Relaxed surfaces of Mg4Ta2O9 (P-3c1)

Miller indices refer to the conventional cell with roughly a = 5.2 Å, c = 14.0 Å. A slab's termination, or an adsorbate's site, needn't be the most stable one. Unless it was free, the lattice is the bulk crystal's, which may come from another functional.

A (10-12) slab with H2O added as an adsorbate (2 H, 32 Mg, 73 O and 16 Ta atoms), relaxed in r2SCAN with the first 36 atoms held:
123
Lattice="10.3113 0 0 0 16.6304 0 0 0 23.553" pbc="T T F"
O 1.627 5.207 6.291
O 6.783 5.207 6.291
O 0.947 13.522 6.291
O 6.102 13.522 6.291
Mg 0.042 6.102 6.97
Mg 5.198 6.102 6.97
Mg 2.532 14.417 6.971
Mg 7.688 14.417 6.971
O 4.301 4.329 7.361
O 9.457 4.329 7.361
O 3.428 12.644 7.361
O 8.584 12.644 7.361
O 3.487 6.985 7.512
O 8.643 6.986 7.512
O 4.242 15.301 7.512
O 9.398 15.301 7.512
Ta 2.64 5.114 7.803
Ta 7.795 5.114 7.803
Ta 5.09 13.429 7.803
Ta 10.246 13.429 7.803
O 0.694 1.078 8.509
O 5.85 1.078 8.509
Mg 0.07 3.024 8.489
Mg 5.225 3.023 8.489
O 1.88 9.393 8.509
O 7.035 9.393 8.509
Mg 2.504 11.339 8.489
Mg 7.66 11.339 8.489
O 1.126 6.472 8.567
O 6.282 6.472 8.567
O 1.447 14.787 8.567
O 6.603 14.787 8.567
O 1.915 3.588 8.777
O 7.07 3.588 8.777
O 0.659 11.903 8.777
O 5.815 11.903 8.777
Ta 2.602 7.771 9.176
Ta 7.757 7.77 9.178
Ta 5.13 16.085 9.175
Ta 10.279 16.085 9.177
Mg 2.44 1.752 9.359
Mg 7.599 1.755 9.358
Mg 0.132 10.073 9.355
Mg 5.285 10.071 9.363
O 3.429 0.083 9.84
O 8.585 0.089 9.842
O 3.329 5.778 9.751
O 8.485 5.782 9.752
O 4.301 8.398 9.838
O 9.453 8.406 9.837
O 4.406 14.099 9.751
O 9.555 14.098 9.761
O 4.199 2.814 10.168
O 9.356 2.82 10.167
O 3.537 11.13 10.154
O 8.682 11.147 10.188
Mg 0.043 6.361 10.285
Mg 5.197 6.354 10.283
Mg 2.539 14.689 10.261
Mg 7.682 14.664 10.297
Mg 2.618 4.199 10.767
Mg 7.775 4.201 10.767
Mg 5.112 12.512 10.764
Mg 10.254 12.517 10.803
O 1.623 7.736 10.882
O 6.78 7.735 10.886
O 0.953 16.059 10.88
O 6.104 16.056 10.882
O 1.72 2.154 11.216
O 6.875 2.156 11.212
O 0.857 10.463 11.196
O 6.01 10.467 11.224
O 0.749 4.776 11.302
O 5.905 4.773 11.301
O 1.824 13.114 11.273
O 6.978 13.083 11.309
Mg 2.707 0.488 11.698
Mg 7.851 0.488 11.695
Mg 5.032 8.794 11.693
Mg 10.167 8.813 11.695
Ta 0.021 2.786 11.874
Ta 5.177 2.785 11.874
Ta 2.559 11.075 11.866
Ta 7.701 11.114 11.894
O 4.494 6.962 12.275
O 9.649 6.972 12.278
O 3.237 15.284 12.286
O 8.361 15.286 12.29
O 4.458 1.16 12.545
O 9.603 1.164 12.539
O 3.703 4.082 12.484
O 8.859 4.086 12.484
O 3.283 9.463 12.542
O 4.017 12.401 12.46
Mg 10.211 15.847 12.54
Mg 2.648 7.525 12.558
Mg 7.804 7.538 12.569
O 8.424 9.482 12.552
O 9.172 12.403 12.555
Mg 5.084 15.842 12.558
Ta 0.06 5.444 13.247
Ta 2.457 13.745 13.179
Ta 5.218 5.439 13.25
Ta 7.658 13.756 13.285
O 0.906 3.569 13.541
O 6.065 3.568 13.541
O 1.645 11.863 13.457
O 6.796 11.893 13.561
O 1.723 6.225 13.691
O 6.878 6.227 13.693
O 0.826 14.541 13.651
O 5.966 14.525 13.704
Mg 2.617 4.453 14.079
Mg 7.775 4.454 14.08
Mg 5.062 12.765 14.075
Mg 10.266 12.746 14.252
O 4.204 5.344 14.763
O 9.361 5.347 14.762
O 3.393 13.542 14.779
O 8.642 13.723 14.809
H 1.954 12.937 15.794
O 1.02 12.705 16.027
H 0.726 13.36 16.667

A (10-12) slab with H2O added as an adsorbate (2 H, 32 Mg, 73 O and 16 Ta atoms), relaxed in r2SCAN with the first 36 atoms held:
123
Lattice="10.3113 0 0 0 16.6304 0 0 0 23.553" pbc="T T F"
O 1.627 5.207 6.291
O 6.783 5.207 6.291
O 0.947 13.522 6.291
O 6.102 13.522 6.291
Mg 0.042 6.102 6.97
Mg 5.198 6.102 6.97
Mg 2.532 14.417 6.971
Mg 7.688 14.417 6.971
O 4.301 4.329 7.361
O 9.457 4.329 7.361
O 3.428 12.644 7.361
O 8.584 12.644 7.361
O 3.487 6.985 7.512
O 8.643 6.986 7.512
O 4.242 15.301 7.512
O 9.398 15.301 7.512
Ta 2.64 5.114 7.803
Ta 7.795 5.114 7.803
Ta 5.09 13.429 7.803
Ta 10.246 13.429 7.803
O 0.694 1.078 8.509
O 5.85 1.078 8.509
Mg 0.07 3.024 8.489
Mg 5.225 3.023 8.489
O 1.88 9.393 8.509
O 7.035 9.393 8.509
Mg 2.504 11.339 8.489
Mg 7.66 11.339 8.489
O 1.126 6.472 8.567
O 6.282 6.472 8.567
O 1.447 14.787 8.567
O 6.603 14.787 8.567
O 1.915 3.588 8.777
O 7.07 3.588 8.777
O 0.659 11.903 8.777
O 5.815 11.903 8.777
Ta 2.599 7.768 9.19
Ta 7.765 7.769 9.181
Ta 5.128 16.086 9.178
Ta 10.284 16.086 9.176
Mg 5.294 10.062 9.341
Mg 2.446 1.758 9.363
Mg 7.598 1.756 9.36
Mg 0.132 10.049 9.379
O 3.327 5.779 9.747
O 3.43 0.082 9.847
O 8.585 0.084 9.84
O 8.481 5.783 9.755
O 4.303 8.407 9.827
O 4.398 14.098 9.755
O 9.559 14.096 9.754
O 9.445 8.395 9.884
O 3.552 11.153 10.129
O 4.199 2.819 10.171
O 9.35 2.81 10.165
O 8.687 11.131 10.169
Mg 0.041 6.376 10.3
Mg 5.187 6.361 10.271
Mg 2.53 14.68 10.286
Mg 7.692 14.678 10.283
Mg 2.614 4.21 10.769
Mg 7.766 4.202 10.769
Mg 5.138 12.524 10.755
Mg 10.259 12.505 10.761
O 1.642 7.746 10.897
O 6.754 7.734 10.879
O 0.954 16.047 10.885
O 6.106 16.053 10.886
O 1.716 2.148 11.215
O 6.871 2.157 11.216
O 0.88 10.486 11.194
O 6.011 10.479 11.196
O 0.739 4.767 11.302
O 5.892 4.79 11.304
O 1.819 13.094 11.317
O 6.987 13.098 11.301
Mg 2.709 0.492 11.703
Mg 7.862 0.489 11.696
Mg 5.036 8.791 11.679
Mg 10.232 8.813 11.813
Ta 2.585 11.126 11.809
Ta 0.016 2.777 11.871
Ta 5.176 2.792 11.884
Ta 7.705 11.09 11.871
O 9.636 6.94 12.278
O 4.428 6.994 12.308
O 3.228 15.286 12.311
O 8.389 15.283 12.281
O 4.455 1.163 12.548
O 9.611 1.152 12.542
O 3.691 4.086 12.484
O 8.846 4.065 12.488
Mg 7.797 7.518 12.535
O 3.363 9.559 12.513
O 4.027 12.433 12.467
O 9.18 12.391 12.482
O 8.4 9.469 12.552
Mg 10.237 15.84 12.56
Mg 5.082 15.851 12.566
Mg 2.576 7.654 12.669
Ta 0.051 5.421 13.249
Ta 5.178 5.466 13.24
Ta 7.662 13.753 13.245
Ta 2.515 13.745 13.255
O 0.897 3.55 13.543
O 6.044 3.576 13.538
O 6.815 11.881 13.535
O 1.655 11.819 13.562
O 1.7 6.206 13.724
O 6.851 6.238 13.678
O 0.98 8.97 13.693
O 0.848 14.523 13.689
O 6.001 14.538 13.695
H 1.251 9.891 13.911
Mg 2.608 4.439 14.082
Mg 7.746 4.468 14.069
Mg 5.111 12.76 14.075
Mg 10.261 12.769 14.068
H 0.611 8.547 14.477
O 4.19 5.343 14.768
O 9.335 5.356 14.76
O 3.515 13.622 14.775
O 8.676 13.65 14.76

A (10-12) slab with H2O added as an adsorbate (2 H, 32 Mg, 73 O and 16 Ta atoms), relaxed in r2SCAN with the first 36 atoms held:
123
Lattice="10.3113 0 0 0 16.6304 0 0 0 23.553" pbc="T T F"
O 1.627 5.207 6.291
O 6.783 5.207 6.291
O 0.947 13.522 6.291
O 6.102 13.522 6.291
Mg 0.042 6.102 6.97
Mg 5.198 6.102 6.97
Mg 2.532 14.417 6.971
Mg 7.688 14.417 6.971
O 4.301 4.329 7.361
O 9.457 4.329 7.361
O 3.428 12.644 7.361
O 8.584 12.644 7.361
O 3.487 6.985 7.512
O 8.643 6.986 7.512
O 4.242 15.301 7.512
O 9.398 15.301 7.512
Ta 2.64 5.114 7.803
Ta 7.795 5.114 7.803
Ta 5.09 13.429 7.803
Ta 10.246 13.429 7.803
O 0.694 1.078 8.509
O 5.85 1.078 8.509
Mg 0.07 3.024 8.489
Mg 5.225 3.023 8.489
O 1.88 9.393 8.509
O 7.035 9.393 8.509
Mg 2.504 11.339 8.489
Mg 7.66 11.339 8.489
O 1.126 6.472 8.567
O 6.282 6.472 8.567
O 1.447 14.787 8.567
O 6.603 14.787 8.567
O 1.915 3.588 8.777
O 7.07 3.588 8.777
O 0.659 11.903 8.777
O 5.815 11.903 8.777
Ta 2.597 7.764 9.206
Ta 7.776 7.766 9.188
Ta 5.13 16.093 9.176
Ta 10.283 16.091 9.173
Mg 5.32 10.042 9.333
Mg 2.456 1.77 9.359
Mg 7.609 1.768 9.359
Mg 0.139 10.022 9.411
O 3.33 5.779 9.746
O 8.585 0.079 9.835
O 8.48 5.788 9.754
O 4.309 8.416 9.829
O 4.38 14.089 9.767
O 9.562 14.095 9.757
O 3.429 0.077 9.852
O 9.438 8.393 9.905
O 3.559 11.161 10.109
O 4.197 2.817 10.165
O 9.34 2.8 10.152
O 8.683 11.142 10.182
Mg 0.042 6.401 10.322
Mg 5.185 6.363 10.262
Mg 2.518 14.699 10.274
Mg 7.697 14.693 10.278
Mg 2.608 4.22 10.772
Mg 7.77 4.21 10.768
Mg 5.163 12.532 10.756
Mg 10.234 12.497 10.769
O 6.745 7.733 10.884
O 1.671 7.76 10.902
O 0.961 16.029 10.886
O 6.104 16.059 10.88
O 1.712 2.15 11.197
O 6.871 2.157 11.206
O 0.891 10.525 11.199
O 6.007 10.499 11.192
O 0.729 4.755 11.296
O 5.887 4.799 11.304
O 6.984 13.121 11.301
O 1.79 13.091 11.423
Mg 2.722 0.54 11.701
Mg 7.877 0.513 11.691
Mg 5.057 8.771 11.681
Ta 2.62 11.102 11.745
Ta 0.013 2.784 11.87
Ta 5.186 2.815 11.884
Ta 7.705 11.083 11.882
Mg 10.298 8.836 11.989
O 9.627 6.91 12.267
O 8.375 15.298 12.281
O 4.39 7.019 12.355
O 3.245 15.347 12.351
O 9.616 1.143 12.533
O 8.838 4.046 12.485
O 3.689 4.087 12.48
Mg 7.804 7.506 12.532
O 3.443 9.629 12.505
O 3.985 12.447 12.481
O 9.169 12.406 12.502
O 4.456 1.185 12.556
O 8.375 9.47 12.559
Mg 5.109 15.912 12.571
Mg 10.228 15.85 12.555
Mg 2.513 7.729 12.795
Ta 5.152 5.484 13.246
Ta 2.542 13.827 13.237
Ta 7.626 13.774 13.232
Ta 0.055 5.415 13.255
O 0.89 3.511 13.535
O 6.043 3.573 13.53
O 6.794 11.898 13.532
O 1.085 8.882 13.626
O 1.718 6.123 13.731
O 6.837 6.237 13.672
O 1.591 11.817 13.689
O 0.847 14.523 13.693
O 5.957 14.546 13.685
Mg 2.608 4.392 14.091
Mg 7.737 4.473 14.062
Mg 5.1 12.755 14.083
Mg 10.193 12.825 14.104
H 1.9 11.175 14.342
H 0.68 8.437 14.374
O 4.197 5.299 14.784
O 9.332 5.332 14.76
O 3.481 13.579 14.783
O 8.621 13.703 14.765

A (10-12) slab with NH3 added as an adsorbate (3 H, 32 Mg, 1 N, 72 O and 16 Ta atoms), relaxed in r2SCAN with the first 36 atoms held:
124
Lattice="10.3113 0 0 0 16.6304 0 0 0 23.553" pbc="T T F"
O 1.627 5.207 6.291
O 6.783 5.207 6.291
O 0.947 13.522 6.291
O 6.102 13.522 6.291
Mg 0.042 6.102 6.97
Mg 5.198 6.102 6.97
Mg 2.532 14.417 6.971
Mg 7.688 14.417 6.971
O 4.301 4.329 7.361
O 9.457 4.329 7.361
O 3.428 12.644 7.361
O 8.584 12.644 7.361
O 3.487 6.985 7.512
O 8.643 6.986 7.512
O 4.242 15.301 7.512
O 9.398 15.301 7.512
Ta 2.64 5.114 7.803
Ta 7.795 5.114 7.803
Ta 5.09 13.429 7.803
Ta 10.246 13.429 7.803
O 0.694 1.078 8.509
O 5.85 1.078 8.509
Mg 0.07 3.024 8.489
Mg 5.225 3.023 8.489
O 1.88 9.393 8.509
O 7.035 9.393 8.509
Mg 2.504 11.339 8.489
Mg 7.66 11.339 8.489
O 1.126 6.472 8.567
O 6.282 6.472 8.567
O 1.447 14.787 8.567
O 6.603 14.787 8.567
O 1.915 3.588 8.777
O 7.07 3.588 8.777
O 0.659 11.903 8.777
O 5.815 11.903 8.777
Ta 2.605 7.769 9.178
Ta 7.757 7.77 9.175
Ta 5.128 16.086 9.178
Ta 10.283 16.087 9.175
Mg 2.441 1.759 9.357
Mg 7.6 1.756 9.363
Mg 0.134 10.066 9.358
Mg 5.289 10.069 9.356
O 3.432 0.091 9.837
O 8.585 0.083 9.839
O 3.329 5.783 9.758
O 8.482 5.784 9.751
O 4.3 8.406 9.837
O 9.457 8.4 9.841
O 4.4 14.097 9.752
O 9.556 14.094 9.752
O 4.201 2.829 10.186
O 9.348 2.815 10.154
O 3.528 11.135 10.17
O 8.684 11.132 10.168
Mg 0.039 6.363 10.274
Mg 5.202 6.351 10.289
Mg 2.53 14.676 10.284
Mg 7.688 14.671 10.283
Mg 2.629 4.204 10.801
Mg 7.774 4.198 10.762
Mg 5.11 12.516 10.767
Mg 10.267 12.514 10.766
O 1.627 7.742 10.885
O 6.781 7.742 10.88
O 0.953 16.052 10.88
O 6.106 16.051 10.885
O 1.718 2.149 11.201
O 6.874 2.151 11.224
O 0.854 10.471 11.216
O 6.01 10.471 11.214
O 0.753 4.79 11.285
O 5.904 4.766 11.298
O 1.823 13.094 11.304
O 6.979 13.09 11.303
Mg 2.719 0.498 11.694
Mg 7.858 0.483 11.694
Mg 5.027 8.803 11.692
Mg 10.185 8.8 11.697
Ta 0.017 2.77 11.866
Ta 5.183 2.801 11.891
Ta 2.552 11.101 11.875
Ta 7.708 11.1 11.873
O 4.509 6.972 12.274
O 9.662 6.966 12.286
O 3.237 15.289 12.279
O 8.392 15.279 12.276
O 9.607 1.151 12.543
O 3.71 4.09 12.549
O 8.865 4.085 12.461
Mg 7.815 7.529 12.549
O 3.276 9.48 12.544
O 8.433 9.479 12.542
O 4.026 12.403 12.484
O 9.181 12.401 12.484
O 4.461 1.167 12.553
Mg 2.662 7.526 12.557
Mg 10.238 15.843 12.553
Mg 5.082 15.854 12.565
Ta 0.108 5.427 13.217
Ta 2.514 13.761 13.248
Ta 5.224 5.453 13.269
Ta 7.667 13.756 13.25
O 0.914 3.547 13.479
O 1.667 11.887 13.543
O 6.821 11.885 13.543
O 6.08 3.582 13.558
O 1.745 6.223 13.691
O 6.909 6.225 13.682
O 0.852 14.546 13.693
O 6.007 14.546 13.694
Mg 7.804 4.463 14.058
Mg 5.11 12.771 14.077
Mg 10.267 12.771 14.075
Mg 2.633 4.435 14.245
O 9.435 5.271 14.771
O 4.257 5.434 14.8
O 3.525 13.665 14.763
O 8.682 13.662 14.764
H 0.806 4.55 16.07
N 1.759 4.204 16.197
H 1.683 3.284 16.612
H 2.224 4.804 16.869

A (10-12) slab (32 Mg, 72 O and 16 Ta atoms), relaxed in r2SCAN with the first 36 atoms held:
120
Lattice="10.3113 0 0 0 16.6304 0 0 0 23.553" pbc="T T F"
O 1.627 5.207 6.291
O 6.783 5.207 6.291
O 0.947 13.522 6.291
O 6.102 13.522 6.291
Mg 0.042 6.102 6.97
Mg 5.198 6.102 6.97
Mg 2.532 14.417 6.971
Mg 7.688 14.417 6.971
O 4.301 4.329 7.361
O 9.457 4.329 7.361
O 3.428 12.644 7.361
O 8.584 12.644 7.361
O 3.487 6.985 7.512
O 8.643 6.986 7.512
O 4.242 15.301 7.512
O 9.398 15.301 7.512
Ta 2.64 5.114 7.803
Ta 7.795 5.114 7.803
Ta 5.09 13.429 7.803
Ta 10.246 13.429 7.803
O 0.694 1.078 8.509
O 5.85 1.078 8.509
Mg 0.07 3.024 8.489
Mg 5.225 3.023 8.489
O 1.88 9.393 8.509
O 7.035 9.393 8.509
Mg 2.504 11.339 8.489
Mg 7.66 11.339 8.489
O 1.126 6.472 8.567
O 6.282 6.472 8.567
O 1.447 14.787 8.567
O 6.603 14.787 8.567
O 1.915 3.588 8.777
O 7.07 3.588 8.777
O 0.659 11.903 8.777
O 5.815 11.903 8.777
Ta 2.602 7.77 9.178
Ta 7.758 7.77 9.178
Ta 5.127 16.085 9.178
Ta 10.283 16.085 9.178
Mg 2.441 1.754 9.358
Mg 7.597 1.754 9.358
Mg 0.133 10.069 9.358
Mg 5.288 10.069 9.358
O 3.43 0.088 9.837
O 8.586 0.088 9.837
O 3.329 5.782 9.752
O 8.484 5.782 9.752
O 4.3 8.403 9.837
O 9.455 8.403 9.837
O 4.401 14.097 9.752
O 9.557 14.097 9.752
O 4.201 2.818 10.169
O 9.357 2.818 10.168
O 3.528 11.134 10.169
O 8.684 11.134 10.169
Mg 0.042 6.358 10.284
Mg 5.198 6.358 10.285
Mg 2.531 14.673 10.284
Mg 7.687 14.672 10.285
Mg 2.62 4.201 10.769
Mg 7.777 4.201 10.768
Mg 5.109 12.516 10.769
Mg 10.265 12.516 10.769
O 1.623 7.74 10.884
O 6.779 7.739 10.884
O 0.95 16.055 10.884
O 6.106 16.055 10.884
O 1.722 2.155 11.215
O 6.877 2.155 11.215
O 0.852 10.47 11.215
O 6.007 10.47 11.215
O 0.75 4.777 11.3
O 5.906 4.776 11.3
O 1.823 13.092 11.3
O 6.978 13.092 11.301
Mg 2.711 0.49 11.695
Mg 7.866 0.488 11.694
Mg 5.019 8.804 11.695
Mg 10.173 8.805 11.695
Ta 0.024 2.788 11.876
Ta 5.18 2.788 11.875
Ta 2.55 11.103 11.875
Ta 7.705 11.104 11.875
O 4.493 6.97 12.276
O 9.648 6.97 12.276
O 3.237 15.286 12.276
O 8.392 15.285 12.276
O 4.458 1.165 12.544
O 9.613 1.165 12.543
O 3.704 4.087 12.485
O 8.86 4.085 12.486
O 3.272 9.48 12.544
O 8.427 9.48 12.544
O 4.025 12.402 12.486
O 9.181 12.402 12.486
Mg 2.648 7.535 12.564
Mg 7.803 7.535 12.565
Mg 5.082 15.85 12.564
Mg 10.237 15.85 12.564
Ta 0.062 5.445 13.249
Ta 2.512 13.76 13.25
Ta 5.217 5.444 13.25
Ta 7.668 13.759 13.25
O 0.909 3.573 13.54
O 6.065 3.572 13.54
O 1.665 11.888 13.54
O 6.82 11.888 13.541
O 1.723 6.23 13.692
O 6.879 6.229 13.691
O 0.85 14.544 13.692
O 6.006 14.545 13.692
Mg 2.619 4.456 14.082
Mg 7.775 4.456 14.083
Mg 5.11 12.771 14.082
Mg 10.266 12.771 14.083
O 4.205 5.351 14.763
O 9.361 5.351 14.762
O 3.524 13.667 14.762
O 8.68 13.667 14.762
